Relaxed crystal structures

NaBeCl3 (P-1), relaxed in r2SCAN0:
{"group": "P-1", "cell": {"a": 6.686, "b": 6.756, "c": 7, "alpha": 68.61, "beta": 61.49, "gamma": 61.3}, "sites": [["Na", "2i", 0.0596, 0.2448, 0.2448], ["Be", "2i", 0.2921, 0.1385, 0.6401], ["Cl", "2i", 0.04, 0.8268, 0.3083], ["Cl", "2i", 0.2967, 0.3266, 0.7958], ["Cl", "2i", 0.4861, 0.2026, 0.3003]]}

NaCl (Fm-3m), relaxed in r2SCAN0:
{"group": "Fm-3m", "cell": {"a": 5.597}, "sites": [["Na", "4a", 0, 0, 0], ["Cl", "4b", 0.5, 0.5, 0.5]]}

BeCl2 (Ibam), relaxed in r2SCAN0:
{"group": "Ibam", "cell": {"a": 10.086, "b": 5.414, "c": 5.217}, "sites": [["Be", "4a", 0, 0, 0.25], ["Cl", "8j", 0.1085, 0.2016, 0]]}

BeCl2 (I-43m), relaxed in r2SCAN0:
{"group": "I-43m", "cell": {"a": 9.765}, "sites": [["Be", "12d", 0.25, 0.5, 0], ["Cl", "24g", 0.1341, 0.1341, 0.3918]]}

BeCl2 (Pa-3), relaxed in r2SCAN0:
{"group": "Pa-3", "cell": {"a": 11.882}, "sites": [["Be", "24d", 0.1383, 0.198, 0.3638], ["Cl", "24d", 0.3543, 0.295, 0.1337], ["Cl", "24d", 0.0935, 0.2842, 0.0285]]}

BeCl2 (I213), relaxed in r2SCAN0:
{"group": "I2_13", "cell": {"a": 9.85}, "sites": [["Be", "12b", 0.0223, 0, 0.25], ["Cl", "24c", 0.1427, 0.8942, 0.1208]]}

BeCl2 (I-43d), relaxed in r2SCAN:
{"group": "I-43d", "cell": {"a": 15.121}, "sites": [["Be", "48e", 0.1539, 0.0767, 0.621], ["Cl", "48e", 0.2007, 0.9522, 0.6437], ["Cl", "48e", 0.244, 0.1731, 0.6414]]}

BeCl2 (Ia-3d), relaxed in r2SCAN:
{"group": "Ia-3d", "cell": {"a": 12.299}, "sites": [["Be", "24d", 0.375, 0, 0.25], ["Cl", "48g", 0.4815, 0.125, 0.2315]]}

BeCl2 (P-43n), relaxed in r2SCAN0:
{"group": "P-43n", "cell": {"a": 12.332}, "sites": [["Be", "24i", 0.23, 0.0993, 0.3294], ["Cl", "24i", 0.0947, 0.1913, 0.3186], ["Cl", "24i", 0.3322, 0.1461, 0.4483]]}

BeCl2 (I-43m), relaxed in r2SCAN0:
{"group": "I-43m", "cell": {"a": 19.651}, "sites": [["Be", "48h", 0.1914, 0.0676, 0.4522], ["Cl", "24g", 0.1344, 0.1344, 0.3981], ["Cl", "24f", 0.1303, 0, 0.5], ["Cl", "48h", 0.25, 0.1182, 0.5199]]}

BeCl2 (I-43m), relaxed in r2SCAN:
{"group": "I-43m", "cell": {"a": 19.97}, "sites": [["Be", "12d", 0.25, 0.5, 0], ["Be", "24f", 0.1192, 0, 0.5], ["Cl", "24g", 0.0635, 0.0635, 0.4437], ["Cl", "48h", 0.1848, 0.0485, 0.561]]}

BeCl2 (I213), relaxed in r2SCAN:
{"group": "I2_13", "cell": {"a": 20.451}, "sites": [["Be", "12b", 0.0072, 0, 0.25], ["Be", "24c", 0.0092, 0.0081, 0.1225], ["Cl", "24c", 0.0674, 0.951, 0.0662], ["Cl", "24c", 0.0609, 0.0588, 0.1909], ["Cl", "24c", 0.9537, 0.9512, 0.1821]]}

BeCl2 (I213), relaxed in r2SCAN0:
{"group": "I2_13", "cell": {"a": 20.406}, "sites": [["Be", "12b", 0.0072, 0, 0.25], ["Be", "24c", 0.0092, 0.0081, 0.1225], ["Cl", "24c", 0.0674, 0.9512, 0.0661], ["Cl", "24c", 0.0608, 0.0586, 0.1908], ["Cl", "24c", 0.9538, 0.9514, 0.1821]]}

BeCl2 (Pn-3m), relaxed in r2SCAN0:
{"group": "Pn-3m", "origin": 1, "cell": {"a": 14.582}, "sites": [["Be", "24h", 0.1601, 0, 0.5], ["Cl", "24k", 0.0833, 0.0833, 0.4195], ["Cl", "24j", 0.25, 0.0751, 0.5751]]}

BeCl2 (I-43m), relaxed in r2SCAN0:
{"group": "I-43m", "cell": {"a": 19.934}, "sites": [["Be", "12d", 0.25, 0.5, 0], ["Be", "24f", 0.1192, 0, 0.5], ["Cl", "24g", 0.0635, 0.0635, 0.4439], ["Cl", "48h", 0.1848, 0.0484, 0.5608]]}
